Relaxed surfaces of SbKNa2 (Fm-3m)

Miller indices refer to the conventional cell with roughly a = 7.6 Å. A slab's termination, or an adsorbate's site, needn't be the most stable one. Unless it was free, the lattice is the bulk crystal's, which may come from another functional.

A (111) slab (6 K, 12 Na and 6 Sb atoms), relaxed in r2SCAN:
24
Lattice="5.4555 0 0 0 9.4493 0 0 0 28.9233" pbc="T T F"
K 0 3.204 7.902
Na 0 6.647 8.891
Na 2.728 1.325 9.138
Sb 2.728 4.663 9.842
Sb 0 0.106 10.067
Na 2.728 7.839 10.669
Na 0 3.172 11.172
K 0 6.389 12.224
K 2.728 1.495 12.352
Na 2.728 4.736 13.263
Na 0 0 13.372
Sb 0 3.15 14.462
Sb 2.728 7.874 14.462
Na 0 6.3 15.551
Na 2.728 1.563 15.66
K 2.728 4.804 16.571
K 0 9.36 16.699
Na 0 3.127 17.751
Na 2.728 7.91 18.254
Sb 0 6.193 18.856
Sb 2.728 1.637 19.081
Na 2.728 4.975 19.786
Na 0 9.102 20.032
K 0 3.095 21.021

A (111) slab (3 K, 6 Na and 3 Sb atoms), relaxed in r2SCAN with the first 4 atoms held:
12
Lattice="5.4555 0 0 -2.7278 4.7246 0 0 0 27.8097" pbc="T T F"
K 2.728 1.575 12.234
Na 0 0 13.348
Sb 0 3.15 14.462
Na 2.728 1.575 15.575
K 0 3.15 7.456
Na 2.728 1.575 9.079
Sb 0 0 9.645
Na 0 3.15 11.054
K 0 0 16.837
Na 0 3.15 18.65
Sb 2.728 1.575 18.902
Na 0 0 20.223

A (331) slab (14 K, 28 Na and 14 Sb atoms), relaxed in r2SCAN with the first 22 atoms held:
56
Lattice="10.9111 0 0 2.7278 11.8901 0 0 0 27.9501" pbc="T T F"
Na 2.728 10.639 11.763
Na 8.183 10.639 11.763
Sb 5.456 8.761 12.205
Sb 10.911 8.761 12.205
Na 2.728 6.884 12.648
Na 8.183 6.884 12.648
K 5.456 5.006 13.09
K 10.911 5.006 13.09
Na 2.728 3.129 13.533
Na 8.183 3.129 13.533
Sb 5.456 1.252 13.975
Sb 10.911 1.252 13.975
Na 5.456 11.264 14.418
Na 10.911 11.264 14.418
K 2.728 9.387 14.86
K 8.183 9.387 14.86
Na 5.456 7.51 15.303
Na 10.911 7.51 15.303
Sb 2.728 5.632 15.745
Sb 8.183 5.632 15.745
Na 5.456 3.755 16.188
Na 10.911 3.755 16.188
Na 5.406 10.983 7.596
Na 10.819 11.526 7.561
K 5.794 3.506 7.824
Na 9.63 2.881 8.243
Na 2.456 2.194 8.379
Sb 5.3 0.157 8.642
Sb 10.927 0.139 8.665
K 2.585 8.482 9.426
K 8.276 8.497 9.416
Na 10.925 6.033 10.127
Na 5.445 6.274 10.25
Sb 2.789 4.515 10.418
Sb 8.145 4.521 10.389
Na 5.372 2.472 10.938
K 8.146 0.514 10.968
Na 11.038 2.476 10.991
K 2.737 0.32 11.133
K 2.719 2.183 16.817
Na 0.084 0.031 17.012
Na 5.328 0.027 16.959
K 8.22 1.989 16.982
Sb 5.395 9.878 17.532
Sb 10.95 9.872 17.561
Na 2.738 8.119 17.7
Na 8.169 8.36 17.823
K 5.598 5.911 18.524
K 10.818 5.896 18.534
Sb 11.067 2.346 19.308
Sb 5.439 2.364 19.285
Na 3 0.309 19.571
Na 9.464 11.512 19.708
K 13.3 10.887 20.126
Na 8.275 2.868 20.39
Na 2.777 3.411 20.354

A (110) slab (6 K, 12 Na and 6 Sb atoms), relaxed in r2SCAN:
24
Lattice="5.4555 0 0 0 7.7153 0 0 0 29.1989" pbc="T T F"
K 0 3.858 7.601
Na 2.728 1.569 7.798
Na 2.728 6.147 7.798
Sb 0 0 7.937
Sb 2.728 3.858 10.348
Na 0 1.941 10.429
Na 0 5.774 10.429
K 2.728 0 10.664
K 0 3.858 13.157
Sb 0 0 13.287
Na 2.728 1.931 13.278
Na 2.728 5.785 13.278
Na 0 1.927 15.921
Sb 2.728 3.858 15.912
Na 0 5.788 15.921
K 2.728 0 16.042
K 0 3.858 18.535
Na 2.728 1.916 18.77
Na 2.728 5.799 18.77
Sb 0 0 18.851
Sb 2.728 3.858 21.262
Na 0 2.289 21.401
Na 0 5.426 21.401
K 2.728 0 21.598

A (100) slab (8 K, 16 Na and 8 Sb atoms), relaxed in r2SCAN:
32
Lattice="7.7153 0 0 0 7.7153 0 0 0 30.9906" pbc="T T F"
Na 5.786 1.929 8.163
Na 5.786 5.786 8.163
K 0.65 0 9.264
K 3.208 3.858 9.264
Sb 4.009 0 9.691
Sb 7.564 3.858 9.691
Na 5.786 1.929 11.527
Na 5.786 5.786 11.527
Na 1.929 1.929 11.721
Na 1.929 5.786 11.721
Sb 0.037 0 13.556
K 3.953 0 13.567
Sb 3.821 3.858 13.556
K 7.62 3.858 13.567
Na 1.929 1.929 15.46
Na 5.786 1.929 15.531
Na 1.929 5.786 15.46
Na 5.786 5.786 15.531
K 0.095 0 17.424
Sb 3.895 0 17.435
K 3.762 3.858 17.424
Sb 7.678 3.858 17.435
Na 5.786 1.929 19.269
Na 5.786 5.786 19.269
Na 1.929 1.929 19.464
Na 1.929 5.786 19.464
Sb 0.152 0 21.3
Sb 3.706 3.858 21.3
K 4.508 0 21.726
K 7.065 3.858 21.726
Na 1.929 1.929 22.827
Na 1.929 5.786 22.827
